Relaxed structures from a DFT study of a free-standing (101) film of 6 cation layers cut from rutile (P42/mnm) SnO2; with 1 HCl taken up on each face per 27 Å² cell

They can include metastable forms, forms that only their symmetry keeps from distorting, and reference structures, such as a clean host or a free molecule. Many lattices were held, and may come from another functional. Learned potentials proposed many of the starting structures, and made any amorphous part.

A film (2 Cl, 2 H, 24 O and 12 Sn atoms), relaxed in r2SCAN+rVV10:
40
Lattice="4.7479 0 0 0 5.7259 0 0 0 31.7" pbc="T T F"
Cl 1.413 0.363 6.988
H 4.558 1.116 7.817
O 3.915 1.597 8.4
O 3.461 4.391 8.426
Sn 2.485 0.241 9.139
Sn 4.734 3.218 9.316
O 1.548 2.029 9.919
O 1.012 4.858 10.059
O 3.339 0.492 11.035
O 3.897 3.321 11.15
Sn 2.391 2.135 11.846
Sn 0.043 5.03 11.883
O 0.942 0.965 12.672
O 1.497 3.811 12.674
O 3.303 2.254 13.716
O 3.868 5.138 13.719
Sn 0.022 1.081 14.532
Sn 2.408 3.929 14.517
O 0.939 2.744 15.333
O 1.49 5.603 15.317
O 3.864 1.201 16.383
O 3.313 4.06 16.367
Sn 0.034 2.875 17.183
Sn 2.396 5.723 17.168
O 1.494 1.666 17.981
O 0.929 4.55 17.984
O 3.316 0.113 19.028
O 3.871 2.993 19.026
Sn 2.417 1.775 19.817
Sn 0.017 4.669 19.854
O 1.524 3.483 20.549
O 0.965 0.586 20.665
O 3.386 1.946 21.641
O 3.922 4.775 21.78
Sn 2.36 3.586 22.384
Sn 0.112 0.837 22.561
O 1.087 2.413 23.274
O 1.541 5.207 23.3
H 2.185 5.688 23.883
Cl 3.787 0.714 24.712

A film (2 Cl, 2 H, 24 O and 12 Sn atoms), relaxed in r2SCAN+rVV10:
40
Lattice="4.7479 0 0 0 5.7259 0 0 0 31.7" pbc="T T F"
Cl 1.387 0.363 6.997
H 4.532 1.116 7.824
O 3.888 1.598 8.406
O 3.436 4.392 8.434
Sn 2.459 0.241 9.148
Sn 4.708 3.217 9.324
O 1.522 2.029 9.927
O 0.987 4.857 10.068
O 3.316 0.494 11.042
O 3.87 3.323 11.157
Sn 2.366 2.136 11.854
Sn 0.017 5.028 11.891
O 0.919 0.963 12.679
O 1.47 3.809 12.686
O 3.281 2.257 13.722
O 3.839 5.141 13.725
Sn 4.746 1.081 14.536
Sn 2.384 3.928 14.529
O 0.922 2.736 15.348
O 1.458 5.6 15.327
O 3.829 1.205 16.38
O 3.299 4.07 16.373
Sn 2.367 0.007 17.173
Sn 0.003 2.861 17.195
O 1.451 1.651 18.016
O 0.924 4.528 17.992
O 3.307 0.133 19.016
O 3.803 3.012 19.02
Sn 4.746 4.67 19.827
Sn 2.407 1.761 19.864
O 1.397 3.393 20.604
O 0.951 0.562 20.686
O 3.412 2.024 21.698
O 3.782 4.823 21.661
Sn 2.281 3.683 22.379
Sn 0.025 0.683 22.587
O 1.346 5.089 23.309
O 1.239 2.217 23.38
H 1.859 1.712 23.959
Cl 3.666 0.818 24.703
